Relaxed surfaces of N12Ti2Sr9Be4Ba (P21/m)

Miller indices refer to the conventional cell with roughly a = 7.7 Å, b = 3.9 Å, c = 31.6 Å, beta = 90.0°. A slab's termination, or an adsorbate's site, needn't be the most stable one. Unless it was free, the lattice is the bulk crystal's, which may come from another functional.

A (11-2) slab (8 Ba, 32 Be, 96 N, 72 Sr and 16 Ti atoms), relaxed in r2SCAN with the first 106 atoms held:
224
Lattice="8.6368 0 0 -3.4536 32.219 0 0 0 30.6821" pbc="T T F"
Ti 0.433 0.931 12.248
Sr 3.888 9.055 12.232
Be 2.158 25.479 12.162
N 4.754 21.056 12.251
N 4.752 0.275 12.391
Be 4.689 19.548 12.548
N 2.158 23.972 12.492
Sr 1.298 11.489 12.582
Sr -0.43 27.381 12.629
Sr 6.479 3.046 12.667
N -1.187 14.916 12.768
N 4.647 18.042 12.857
Sr 3.89 5.578 12.995
Sr 2.162 21.469 13.043
Sr -3.02 29.912 12.958
N 1.302 8.987 13.133
Be -1.229 13.41 13.076
N 2.162 0.464 13.233
N 7.343 11.902 13.374
Sr -0.429 23.904 13.392
Ti 3.026 32.028 13.377
N 3.889 3.085 13.542
Be 1.301 7.479 13.463
Ba 4.744 15.373 13.492
N 5.616 27.356 13.518
N 1.3 5.973 13.792
Sr 2.142 17.907 13.814
Be 5.618 25.851 13.849
N 3.027 30.243 13.768
Ti 3.89 1.301 13.933
Sr 7.347 9.415 13.921
N -0.43 21.401 13.94
N 8.209 0.644 14.078
N 5.62 24.344 14.18
Sr 4.758 11.849 14.272
Be -0.376 19.904 14.296
Sr 3.027 27.752 14.315
Sr 1.3 3.417 14.353
N 2.089 15.295 14.359
N -0.353 18.402 14.637
Sr 0.436 30.281 14.644
Sr 7.346 5.946 14.682
Be 2.112 13.793 14.7
Sr 5.615 21.848 14.725
N 4.753 9.353 14.816
N 5.618 0.835 14.919
Ti 1.3 0.178 15.063
Be 4.754 7.846 15.147
N 2.166 12.296 15.056
Sr 3.026 24.283 15.075
N 7.346 3.454 15.228
Sr -0.406 15.791 15.183
N 0.436 27.724 15.204
N 4.757 6.341 15.479
Ba 5.629 18.324 15.504
Be 0.435 26.218 15.533
N -2.153 30.613 15.455
Ti 7.347 1.67 15.619
Sr 2.165 9.794 15.604
N 3.03 21.796 15.622
N 3.028 1.014 15.763
Be 2.966 20.287 15.92
N 0.434 24.711 15.864
Sr 4.756 3.786 16.039
Sr -0.426 12.229 15.953
Sr -2.154 28.12 16.001
N 5.726 15.656 16.139
N 2.923 18.781 16.229
Sr 3.894 30.651 16.329
Sr 2.166 6.317 16.367
Be 5.684 14.15 16.448
Sr 0.438 22.208 16.415
N -0.422 9.726 16.504
N 0.438 1.204 16.605
Ti 4.756 0.548 16.749
N 5.619 12.641 16.746
Be -0.422 8.219 16.835
Sr -2.152 24.643 16.764
N 2.166 3.824 16.913
Ba 3.021 16.113 16.864
N 3.892 28.096 16.889
N 1.303 30.983 17.14
N -0.424 6.713 17.164
Sr 0.418 18.646 17.185
Be 3.895 26.59 17.221
Ti 2.166 2.04 17.305
Sr 5.624 10.154 17.293
N -2.154 22.141 17.312
N 6.485 1.383 17.449
Sr 3.035 12.589 17.644
N 3.897 25.084 17.552
Sr -0.424 4.156 17.725
N 0.366 16.035 17.731
Be -2.099 20.644 17.668
Sr 1.303 28.491 17.687
N 6.56 19.142 18.009
Sr -1.287 31.02 18.015
Sr 5.623 6.685 18.053
Be 0.388 14.533 18.072
Sr 3.891 22.587 18.096
N 3.029 10.092 18.188
N 3.894 1.574 18.291
Ti 8.214 0.917 18.435
N 0.443 13.036 18.428
Sr 1.302 25.022 18.447
Be 3.031 8.586 18.519
Sr 3.762 28.606 8.086
Sr 6.195 22.718 8.452
Ti 1.502 31.017 8.472
Ba 0.26 16.731 8.554
N 3.585 26.267 8.739
N 1.395 29.193 8.698
Be 3.771 24.748 8.858
N 3.181 31.667 8.898
Be 6.314 18.777 9.129
N 6.161 20.305 9.1
Sr 2.753 10.652 9.331
N 3.909 23.247 9.283
N 0.131 14.26 9.421
Sr 1.246 26.733 9.438
N 6.435 17.239 9.459
Be 0.333 12.744 9.636
Ba 6.25 14.634 9.712
Sr -1.183 29.302 9.724
Sr 5.353 4.838 9.775
Sr 3.832 20.759 9.814
N 0.573 31.766 9.86
N 2.685 8.285 10.025
Be 2.887 6.764 10.133
N 0.451 11.26 10.127
Sr 1.391 23.1 10.141
Ti 4.737 31.34 10.095
N -1.208 26.644 10.305
N 4.838 29.478 10.256
N 5.408 2.416 10.364
Be -1.251 25.106 10.367
N 3.038 5.252 10.543
Sr 3.933 17.093 10.543
Ti 5.614 0.641 10.554
N -1.223 23.553 10.553
Sr 0.35 8.75 10.683
N -2.182 32.034 10.697
Be 1.355 19.097 10.757
N 1.368 20.63 10.755
Sr 2.929 2.637 10.942
N 1.395 17.542 10.851
Sr 4.838 26.97 10.906
Sr 6.56 11.121 11.043
N 3.864 14.577 11.096
Be 3.859 13.052 11.23
Sr -1.259 21.023 11.258
Sr 2.183 29.596 11.341
Sr 0.533 5.162 11.435
N 3.937 11.514 11.448
N 6.545 8.66 11.632
Sr 1.276 14.974 11.61
N 3.863 32.215 11.554
Be 6.499 7.13 11.718
Sr 4.772 23.551 11.742
Ti -0.454 31.664 11.659
N 6.528 5.587 11.906
N 2.135 26.998 11.892
N 0.483 2.73 11.991
Ba -1.242 17.503 12.053
N -0.429 29.87 12.076
N 5.622 4.196 18.605
Sr 6.483 16.53 18.564
N 4.709 31.337 18.691
N 3.058 7.067 18.79
N -1.335 28.484 18.774
Sr 0.418 10.522 18.935
Ti 5.647 2.402 19.023
Be -1.312 26.941 18.963
N 1.329 1.853 19.127
Ba 3.858 19.169 19.091
N -1.362 25.413 19.051
N 1.258 22.58 19.207
Sr 4.659 28.906 19.249
Sr 3.01 4.47 19.342
Sr 6.446 13.032 19.428
Be 1.214 21.044 19.413
N 1.141 19.521 19.527
Sr -1.368 22.973 19.677
Sr 2.264 31.43 19.742
Sr 0.356 7.097 19.778
N 3.972 16.503 19.839
N 3.824 13.42 19.93
N 7.375 2.033 19.985
Be 3.941 14.953 19.956
Sr 4.832 25.322 20.004
Ti 3.033 1.206 20.128
N 6.419 10.505 20.126
N 2.154 28.815 20.139
Be 6.446 8.953 20.315
Ba 1.235 16.953 20.306
N -0.215 31.651 20.317
N 0.355 4.588 20.426
N 6.401 7.415 20.378
Sr 3.802 10.957 20.546
Sr -1.224 19.317 20.484
Be 2.301 27.302 20.549
Ti 0.456 2.726 20.587
N 4.738 22.81 20.554
N 2.497 25.78 20.657
N 4.62 2.299 20.822
Sr 1.361 13.301 20.848
Sr -0.16 29.229 20.907
Sr 6.377 4.764 20.959
N -1.34 16.769 21.064
Be 4.939 21.355 21.111
Sr 3.947 7.33 21.246
N 5.16 19.841 21.31
Sr 2.434 23.401 21.347
N 1.284 10.813 21.39
Be -1.206 15.257 21.471
N -0.966 13.744 21.576
N 2.012 2.398 21.783
Be 1.422 9.314 21.819
N 1.609 7.796 21.943
Sr 5.106 17.369 21.94
N 3.798 4.871 21.984
Ti 3.691 3.048 22.21
Sr -0.998 11.343 22.233
Sr 1.431 5.458 22.598

A (31-1) slab (10 Ba, 40 Be, 120 N, 90 Sr and 20 Ti atoms), relaxed in r2SCAN:
280
Lattice="13.917 0 0 -3.2129 31.5438 0 0 0 27.0217" pbc="T T F"
Sr 11.757 5.028 8.125
Ba 3.227 16.768 8.106
N -1.329 31.327 8.104
Sr 0.598 10.712 8.222
Ti 11.361 0.784 8.441
N 11.68 2.53 8.35
Be 0.427 6.747 8.472
Sr 5.999 22.59 8.539
N 0.671 8.261 8.576
Be 3.105 12.669 8.587
N 3.305 14.199 8.617
Sr 0.312 2.585 8.709
N 0.23 5.207 8.679
Sr 8.626 28.374 8.687
Be 5.813 18.627 8.76
N 2.976 11.131 8.855
N 5.645 17.074 8.896
N 6.055 20.135 8.899
Sr 3.093 8.6 9.04
Be 8.529 24.493 8.98
Sr 5.72 14.535 9.078
N 8.755 26.006 9.11
Ti -2.745 30.637 9.089
N 6.789 0.262 9.241
Sr 2.907 4.962 9.223
N 8.386 22.952 9.163
N -2.854 28.794 9.322
Sr 5.635 10.842 9.385
Sr 8.244 16.789 9.39
Sr 8.488 20.448 9.353
Ti 2.784 0.654 9.503
N 2.822 2.484 9.463
N 12.665 -0.001 9.605
N 9.951 0.391 9.556
Be 5.615 6.786 9.584
N 8.289 14.229 9.632
Sr 11.196 26.298 9.587
N 5.677 8.333 9.66
Be 8.278 12.685 9.668
Sr 11.051 22.694 9.699
Sr -0.138 28.68 9.715
Sr 5.566 2.585 9.797
N 5.512 5.254 9.762
N 10.826 17.125 9.836
Be 10.991 18.662 9.785
Ba 10.975 14.552 9.915
N 8.241 11.169 9.953
N 11.09 20.187 9.992
Sr 8.23 8.675 10.149
Be -0.169 24.58 10.082
N -0.129 26.124 10.143
Sr 8.064 5.004 10.326
N -0.274 23.045 10.264
Ti 2.483 30.779 10.332
N 10.776 5.364 10.418
Ba -0.276 16.809 10.374
N 2.447 28.896 10.412
Ti 8.159 0.758 10.461
Be 10.824 6.906 10.54
Sr 10.832 10.874 10.479
N -0.407 11.199 10.534
Sr -0.279 20.539 10.486
Sr 2.442 26.429 10.644
N -1.897 31.487 10.64
N 8.075 2.565 10.682
Be -0.303 12.743 10.661
N 2.448 17.19 10.705
Sr 10.761 2.797 10.789
N 10.82 8.414 10.782
Be 2.396 18.736 10.83
Sr 2.32 22.734 10.76
N 4.998 23.126 10.846
Sr -0.363 8.66 10.885
N -0.258 14.252 10.917
Sr 5.019 28.798 10.904
N 4.018 0.044 10.999
Sr 2.416 14.598 10.959
Be 5.05 24.682 10.961
N 7.704 29.046 10.983
Ti 7.684 30.905 11.02
N 2.306 20.249 11.077
Sr -0.274 5.133 11.218
Sr 5.047 20.553 11.208
N 5.042 26.196 11.242
N 13.614 2.561 11.381
Sr 2.412 11.05 11.402
Sr 7.722 26.444 11.421
Ti 13.613 0.755 11.497
Sr 5.042 16.997 11.475
N 2.455 8.479 11.62
N 2.333 5.396 11.725
Be 2.38 6.94 11.66
Be 5.047 12.853 11.748
N 5.047 14.385 11.652
Sr 7.83 22.944 11.703
N 5.064 11.316 11.884
N 7.667 17.343 11.858
Be 7.738 18.876 11.883
N 7.864 20.41 11.938
Sr 10.476 28.916 11.86
N 3.429 31.426 11.874
Sr 2.374 2.78 11.994
N 10.568 26.321 12.138
Sr 5.075 8.749 12.17
N 10.47 23.238 12.188
Be 10.497 24.782 12.16
Ti -0.774 30.964 12.234
N 6.141 31.421 12.172
Sr 5.026 5.202 12.332
Ba 7.784 14.665 12.274
N -0.774 29.155 12.358
N 12.063 0.027 12.51
Sr 10.479 20.679 12.502
N 5.046 2.614 12.565
Sr 7.74 11.139 12.558
Ba 10.468 17.159 12.618
Sr -0.726 26.582 12.644
Ti 5.077 0.809 12.759
N 7.69 5.478 12.836
Be 7.715 7.018 12.801
N 7.752 8.557 12.754
Be 10.48 12.927 12.941
N 10.535 14.462 12.894
Sr -0.764 23.056 12.862
N 10.418 11.386 12.974
N -0.704 17.385 12.972
Sr 1.937 29.022 13.025
Be -0.728 18.919 13.069
N -0.759 20.463 13.075
N 0.795 0.288 13.224
Sr 7.697 2.847 13.162
Sr 10.376 5.35 13.275
Sr 10.413 8.85 13.304
N 1.912 23.295 13.262
Be 1.924 24.837 13.272
N 1.951 26.381 13.251
Sr -0.826 11.249 13.425
Sr -0.784 14.812 13.391
Ti 4.595 31.04 13.389
N 10.404 2.769 13.466
Ti 10.399 0.939 13.633
Sr 1.862 17.167 13.631
Sr 1.903 20.73 13.596
N 4.591 29.21 13.556
Be 13.07 7.142 13.75
Sr 4.581 23.129 13.718
Sr 4.619 26.629 13.746
N 3.495 0.147 13.798
N 13.043 5.598 13.771
N -0.834 8.684 13.76
N 1.837 11.516 13.947
Sr 7.297 29.132 13.859
Sr 13.058 2.957 13.997
Be 1.806 13.06 13.953
N 1.781 14.594 14.049
N 4.576 20.593 14.048
N 4.46 17.517 14.128
Be 4.515 19.052 14.081
Sr 1.841 8.923 14.159
Be 7.28 24.961 14.221
N 7.304 26.501 14.186
N 7.243 23.422 14.268
Ti 9.918 31.17 14.263
Sr 1.804 5.397 14.378
Ba 4.527 14.82 14.403
N 6.145 0.408 14.511
Sr 4.515 11.3 14.52
Sr 7.255 20.84 14.464
N 9.948 29.365 14.457
N 1.851 2.824 14.664
Ba 7.211 17.314 14.748
Sr 9.968 26.777 14.689
N 8.854 0.558 14.85
Ti 1.851 1.015 14.788
N 4.525 8.741 14.834
N 4.426 5.658 14.884
Be 4.497 7.197 14.861
Sr 9.919 23.23 14.852
Sr -1.297 29.199 15.028
N 11.565 0.553 15.147
N 7.13 11.569 15.084
Be 7.257 13.103 15.139
N 9.93 20.663 15.138
Sr 4.518 3.063 15.161
N 7.328 14.636 15.164
Sr 7.165 9.035 15.319
Be 9.947 19.126 15.274
N -1.256 26.583 15.296
N 9.947 17.594 15.37
N -1.378 23.5 15.401
Be -1.303 25.039 15.362
Sr 9.952 14.982 15.546
Ti 1.382 31.224 15.525
Sr 7.272 5.535 15.601
Sr -1.335 20.929 15.62
N 1.38 29.418 15.641
N 9.952 5.783 15.78
Sr 9.947 11.426 15.814
Sr 1.352 26.846 15.803
N 12.688 11.73 15.945
N 0.273 0.391 16.023
Ti 7.311 1.074 16.002
N 7.291 2.933 16.038
Sr 9.975 3.181 16.117
Be 9.945 7.297 16.061
Sr -1.339 17.381 16.063
N 1.335 17.727 16.105
Sr 1.44 23.319 16.137
N 9.997 8.853 16.176
Be -1.319 13.243 16.191
N 4.174 23.565 16.24
Sr 4.233 29.182 16.233
Sr 12.675 9.245 16.262
N -1.37 14.789 16.316
N 6.92 29.414 16.34
N 2.975 0.492 16.382
Sr 12.553 5.55 16.377
Be 1.38 19.236 16.361
Sr 1.356 11.44 16.535
N 1.484 20.78 16.488
Sr 4.163 21.105 16.543
Be 4.17 25.073 16.482
N 12.547 3.083 16.61
Ba 1.354 15.17 16.647
N 4.219 26.615 16.603
Ti 6.835 31.221 16.561
Ti 12.511 1.2 16.689
Sr 6.931 26.974 16.695
N 1.352 8.934 16.757
N 1.207 5.855 16.879
Be 1.247 7.399 16.939
Sr 6.764 23.304 16.872
N 3.904 11.792 17.03
Ba 4.02 17.427 17.106
N 6.753 20.81 17.068
Be 4.003 13.317 17.237
N 4.169 14.854 17.186
Sr 9.428 29.394 17.225
Sr 1.215 3.299 17.307
Sr 3.943 9.285 17.323
N 9.482 26.725 17.26
N 5.542 0.437 17.417
Sr 3.798 5.681 17.435
N 6.706 17.75 17.389
Be 6.717 19.294 17.353
N 9.317 23.646 17.361
Be 9.379 25.193 17.437
N 8.257 0.044 17.465
Ti -1.707 31.325 17.519
Sr 6.75 15.19 17.631
Sr 9.359 21.137 17.637
N -1.745 29.495 17.559
N 3.931 3.185 17.7
Sr 6.507 11.531 17.668
N 11.418 0.173 17.78
Sr -1.83 27.017 17.798
Ti 3.823 1.342 17.933
N 6.239 5.973 17.911
N 6.608 9.027 17.858
Sr 9.275 17.444 17.944
Be 6.465 7.486 18.042
Sr -2.016 23.379 17.981
N 8.939 11.844 18.123
N 9.349 14.905 18.126
N -1.898 20.848 18.167
Sr 6.369 3.605 18.334
Be 9.181 13.352 18.262
N 0.847 26.772 18.343
Sr 0.765 29.394 18.313
N 11.69 17.78 18.404
Be 11.889 19.31 18.435
N 0.406 23.718 18.446
Sr 8.995 9.389 18.482
Be 0.65 25.232 18.55
Ti 3.633 31.195 18.581
N 3.314 29.449 18.672
Sr 0.48 21.267 18.8
N 2.407 0.652 18.918
Ba 11.767 15.211 18.916
Sr 3.237 26.951 18.897

A (311) slab (10 Ba, 40 Be, 120 N, 90 Sr and 20 Ti atoms), relaxed in r2SCAN:
280
Lattice="13.917 0 0 3.2048 31.5446 0 0 0 27.0205" pbc="T T F"
N 1.755 0.38 8.139
Sr 6.459 8.973 8.109
Ba 6.426 16.866 8.093
Sr 8.814 3.067 8.327
Be 6.442 12.921 8.266
N 6.577 14.469 8.446
N 6.542 11.394 8.481
Be 8.937 7.022 8.559
Sr 6.54 20.992 8.623
Sr 3.838 26.687 8.59
Ti 11.369 0.909 8.656
N 11.422 2.711 8.721
N 9.088 5.493 8.667
N 8.857 8.571 8.758
Sr 8.959 11.095 8.934
Be 6.405 24.885 8.931
Sr 8.994 14.726 8.962
N 8.899 17.318 9.001
Be 8.931 18.872 9.019
N 6.646 23.37 9.037
N 3.822 29.131 8.966
Ti 3.642 30.94 9.014
Sr 11.52 5.226 9.096
N 6.235 26.424 9.134
N 6.795 0.738 9.19
Sr 14.163 2.896 9.22
N 8.919 20.416 9.237
Sr 6.325 29.026 9.211
Sr 11.523 8.865 9.286
Be 11.596 12.888 9.381
N 11.593 14.432 9.445
N 9.844 0.385 9.502
Ba 14.289 14.794 9.452
Sr 11.472 16.972 9.541
Sr 9.069 22.99 9.501
Ti 2.727 0.943 9.644
Be 14.154 6.989 9.636
N 11.56 11.366 9.582
Sr 8.893 26.645 9.637
N 14.142 5.441 9.668
Sr 11.596 20.727 9.796
N 12.607 0.155 9.878
N 14.119 8.522 9.854
N 8.927 29.145 9.853
N 2.771 2.747 9.954
N 14.053 17.296 9.961
Be 14.144 18.841 10.045
Be 11.599 24.8 10.006
Sr 14.119 11.036 10.104
N 11.64 23.253 10.087
Ti 8.922 31.005 10.088
Sr 2.826 5.201 10.195
N 11.512 26.337 10.177
Sr 5.488 2.824 10.337
Sr 2.788 8.865 10.345
Sr 11.511 28.915 10.263
N 5.464 8.486 10.443
N 14.188 20.358 10.351
Ti 8.156 0.856 10.536
Be 5.481 6.931 10.527
Be 2.86 12.855 10.557
N 2.895 14.403 10.645
Ba 2.939 16.969 10.557
Sr 14.188 22.866 10.582
N 1.302 0.058 10.678
N 2.771 11.326 10.7
Sr 14.089 26.567 10.714
N 8.228 2.678 10.844
N 5.437 5.419 10.788
Sr 5.517 11.039 10.764
Sr 5.61 14.589 10.791
N 5.672 17.227 10.768
Be 5.633 18.77 10.846
N 4.027 0.045 10.928
N 5.54 20.322 10.907
Sr 2.851 20.679 10.871
N 2.868 26.236 10.894
Sr 8.167 5.197 11.039
Be 2.885 24.684 10.976
N 14.066 29.062 10.965
Ti 14.1 30.865 11.034
N 2.857 23.165 11.19
Sr 8.276 8.662 11.285
Sr 5.577 22.897 11.339
Sr 16.798 28.812 11.306
Sr 10.864 2.661 11.421
N 8.341 11.204 11.536
Be 8.276 12.743 11.477
N 8.29 14.283 11.47
Sr 8.238 16.884 11.567
Ti 13.6 0.626 11.712
N 10.982 5.264 11.679
Be 10.941 6.802 11.715
Sr 5.717 26.421 11.676
N 9.877 31.381 11.711
N 10.925 8.343 11.773
Sr 8.362 20.49 11.805
N 13.581 2.429 11.884
N 5.684 28.973 11.926
N 8.416 23.064 12.037
Sr 10.953 10.892 12.095
Ba 11.054 14.43 12.119
N 10.907 17.176 12.051
Be 8.356 24.605 12.082
Ti 5.64 30.772 12.106
N 12.548 31.469 12.149
Sr 13.591 4.982 12.178
Be 10.961 18.704 12.159
N 8.337 26.148 12.152
N 11.008 20.244 12.274
Sr 13.618 8.492 12.441
Sr 8.375 28.766 12.437
Sr 2.356 2.566 12.517
Sr 11.039 22.78 12.611
N 15.237 31.324 12.64
N 13.629 11.047 12.67
Be 13.704 12.585 12.736
Ti 5.091 0.535 12.798
N 2.361 5.189 12.788
Be 2.368 6.731 12.844
Ba 13.687 16.778 12.768
Sr 11.007 26.294 12.763
N 5.074 2.347 12.941
N 2.382 8.272 12.869
N 13.758 14.108 12.858
Sr 13.689 20.353 12.961
N 11.017 28.857 12.999
Sr 2.38 10.83 13.202
Sr 2.427 14.438 13.156
N 13.709 22.954 13.173
Be 13.706 24.495 13.182
N 13.706 26.033 13.186
Ti 11.018 30.677 13.179
Sr 5.048 4.925 13.265
Sr 5.051 8.441 13.289
N 2.509 17.057 13.255
N 3.994 31.348 13.291
Be 2.475 18.591 13.358
N 2.451 20.133 13.354
Sr 7.752 2.466 13.476
Sr 13.66 28.641 13.544
N 5.044 10.974 13.666
Be 5.02 12.515 13.662
Sr 2.444 22.666 13.731
N 6.706 31.303 13.729
Ti 10.394 0.43 13.841
N 7.706 5.073 13.834
Be 7.706 6.612 13.838
N 7.703 8.153 13.847
N 4.986 14.05 13.766
Sr 5.115 20.277 13.818
Sr 16.364 26.182 13.755
Sr 5.068 16.669 13.865
N 10.395 2.25 14.022
Sr 7.723 10.754 14.06
N 16.339 28.76 14.08
N 7.654 16.999 14.162
N 5.113 22.835 14.152
Be 5.127 24.376 14.177
N 5.134 25.918 14.233
Ti 16.321 30.572 14.222
Sr 10.405 4.813 14.257
Ba 7.725 14.329 14.253
Be 7.708 18.522 14.284
Sr 10.373 8.327 14.41
N 7.783 20.06 14.351
N 9.38 31.328 14.38
Sr 5.139 28.541 14.504
Sr 13.037 2.341 14.583
Sr 7.794 22.615 14.579
N 10.404 10.863 14.747
Sr 7.821 26.125 14.842
Ti 1.855 0.335 14.915
N 13.075 4.958 14.869
Be 13.056 6.502 14.939
Be 10.451 12.403 14.861
Ba 10.358 16.677 14.901
Sr 10.459 20.215 14.925
N 12.069 31.182 14.871
N 12.996 8.043 14.983
N 10.505 13.931 14.969
N 1.811 2.134 15.094
N 7.831 28.678 15.136
Sr 13.05 10.617 15.215
N 10.487 22.764 15.248
Sr 1.778 4.686 15.344
Be 10.471 24.305 15.306
N 10.43 25.843 15.342
Ti 7.812 30.481 15.308
N 14.74 31.271 15.309
Sr 13.174 14.223 15.453
Be 13.136 18.364 15.544
N 13.071 19.903 15.484
N 13.122 16.824 15.55
Sr 10.548 28.446 15.6
Sr 4.614 2.295 15.715
Sr 1.918 8.21 15.682
Sr 13.136 22.445 15.736
N 4.638 7.942 15.831
Ti 7.312 0.242 15.986
Be 4.611 6.423 16.044
Sr 13.245 25.91 15.981
N 7.346 2.045 16.055
N 4.627 4.871 16.126
Sr 4.644 10.428 16.15
N 1.955 10.784 16.114
N 3.468 31.062 16.092
Be 1.862 12.337 16.174
Sr 1.885 16.518 16.229
N 15.975 25.688 16.232
N 13.184 28.429 16.176
Sr 7.323 4.54 16.307
N 1.823 13.88 16.252
N 4.724 19.781 16.321
Sr 15.895 20.068 16.256
N 6.193 31.049 16.342
Sr 7.224 8.241 16.438
N 4.601 16.704 16.375
Ba 4.556 14.137 16.463
Be 4.636 18.252 16.464
Be 15.931 24.176 16.494
Ti 13.256 30.251 16.484
N 15.948 22.621 16.577
N 7.225 10.749 16.669
Sr 4.707 22.242 16.676
Sr 15.924 28.283 16.684
Sr 9.902 2.191 16.757
N 9.9 4.77 16.844
Sr 4.669 25.906 16.825
Ti 12.49 0.102 16.932
N 9.772 7.854 16.934
Sr 7.293 20.071 16.917
Be 9.813 6.307 17.015
Be 7.269 12.266 16.975
N 7.36 13.811 17.059
N 4.725 28.36 17.066
N 8.805 30.952 17.143
N 12.485 1.962 17.168
Sr 9.816 10.38 17.225
N 7.293 22.585 17.166
Sr 12.52 4.462 17.384
N 9.852 19.741 17.438
Be 7.258 24.118 17.385
N 7.27 25.665 17.353
Ti 4.768 30.164 17.377
Sr 12.343 8.117 17.52
Sr 9.94 14.135 17.48
N 11.568 30.722 17.519
Ba 7.123 16.313 17.569
N 9.819 16.675 17.576
Be 9.816 18.219 17.64
Sr 9.889 22.242 17.735
Sr 1.17 2.081 17.809
N 12.493 10.691 17.783
Sr 7.249 28.21 17.8
N 14.617 30.369 17.831
N 1.26 4.683 17.887
Sr 9.892 25.881 17.925
Ti 3.853 0.167 18.006
N 0.849 7.737 17.983
Be 12.481 12.235 18.001
N 12.513 13.789 18.02
N 3.673 1.976 18.054
Be 1.09 6.222 18.09
Sr 12.418 16.381 18.058
Sr 12.453 20.012 18.086
N 12.555 22.536 18.263
N 9.99 28.396 18.3
Sr 3.657 4.42 18.43
Sr 14.872 10.115 18.397
N 12.324 25.614 18.354
Ti 10.043 30.198 18.365
N 14.87 19.713 18.539
Be 12.475 24.085 18.461
N 14.835 16.638 18.575
Sr 12.598 28.039 18.693
Be 14.97 18.186 18.754
Ba 14.986 14.241 18.928
Sr 14.953 22.134 18.911
N 5.741 30.727 18.882

A (10-1) slab (4 Ba, 16 Be, 48 N, 36 Sr and 8 Ti atoms), relaxed in r2SCAN:
112
Lattice="3.8582 0 0 0 32.4044 0 0 0 31.3387" pbc="T T F"
Sr 0.965 26.596 8.034
Sr 2.894 20.492 8.579
Ba 0.965 14.255 8.727
N 0.965 28.942 8.741
Ti 0.965 30.713 9.004
N 2.894 31.478 9.07
Be 2.894 24.295 9.287
N 2.894 22.781 9.412
N 2.894 25.871 9.414
Sr 2.894 8 9.562
Be 0.965 18.107 9.739
N 0.965 16.582 9.762
N 0.965 19.675 9.944
Sr 0.965 1.76 10.008
Be 2.894 11.836 10.202
N 2.894 13.418 10.308
Sr 2.894 28.425 10.339
N 2.894 10.321 10.365
Be 0.965 5.595 10.772
N 0.965 4.073 10.886
N 0.965 7.176 10.925
Sr 0.965 22.135 10.912
N 0.965 30.92 10.958
Ti 2.894 31.619 11.085
Sr 2.894 15.905 11.251
N 2.894 1.003 11.568
Sr 0.965 25.536 11.55
Sr 0.965 9.67 11.868
Sr 2.894 19.338 12.094
N 0.965 28.019 12.256
Sr 2.894 3.466 12.407
Sr 0.965 13.093 12.401
Ti 0.965 29.791 12.697
N 2.894 30.475 12.848
N 2.894 21.787 12.904
Sr 2.894 6.845 13.065
Be 2.894 23.317 13.069
N 0.965 15.59 13.226
N 2.894 24.853 13.231
Be 0.965 17.105 13.485
Sr 0.965 0.582 13.586
N 0.965 18.62 13.768
N 2.894 9.268 13.882
Be 2.894 10.803 13.971
N 2.894 12.338 14.049
Sr 2.894 27.362 14.039
N 0.965 3.047 14.426
Be 0.965 4.575 14.594
Sr 0.965 21.051 14.578
N 0.965 29.897 14.732
N 0.965 6.11 14.758
Ti 2.894 30.551 14.899
Ba 2.894 14.842 15.014
Sr 0.965 24.523 15.239
N 2.894 32.309 15.385
Sr 0.965 8.552 15.545
Sr 2.894 18.33 15.794
N 0.965 26.977 15.954
Sr 2.894 2.359 16.1
Ba 0.965 12.04 16.324
Ti 0.965 28.736 16.439
N 2.894 20.772 16.58
N 2.894 29.39 16.606
Be 2.894 22.307 16.745
Sr 2.894 5.83 16.761
N 2.894 23.835 16.913
N 0.965 14.544 17.289
Sr 0.965 31.925 17.3
Be 0.965 16.078 17.368
N 0.965 17.614 17.457
N 2.894 8.262 17.571
Sr 2.894 26.3 17.753
Be 2.894 9.777 17.854
N 0.965 2.029 18.107
N 2.894 11.291 18.113
Be 0.965 3.565 18.269
Sr 0.965 20.037 18.273
N 0.965 5.095 18.435
N 0.965 28.811 18.491
Ti 2.894 29.495 18.642
Sr 2.894 13.789 18.937
Sr 0.965 23.416 18.931
N 2.894 31.267 19.083
Sr 0.965 7.544 19.245
Sr 2.894 17.212 19.471
Sr 2.894 1.346 19.788
N 0.965 25.878 19.771
Sr 0.965 10.977 20.088
Ti 0.965 27.667 20.253
Sr 2.894 4.747 20.427
N 2.894 19.706 20.414
N 2.894 28.366 20.381
N 2.894 22.809 20.453
Be 2.894 21.287 20.567
N 0.965 13.464 21.031
N 0.965 16.561 20.973
Sr 0.965 30.861 20.999
Be 0.965 15.046 21.137
Sr 2.894 25.122 21.33
N 2.894 7.207 21.394
Be 2.894 8.775 21.6
N 2.894 10.299 21.577
Sr 0.965 18.882 21.777
N 0.965 1.011 21.924
N 0.965 4.1 21.927
Be 0.965 2.586 22.052
N 0.965 27.808 22.268
Ti 2.894 28.573 22.335
Ba 2.894 12.627 22.612
N 2.894 30.344 22.598
Sr 0.965 6.39 22.76
Sr 2.894 0.285 23.305
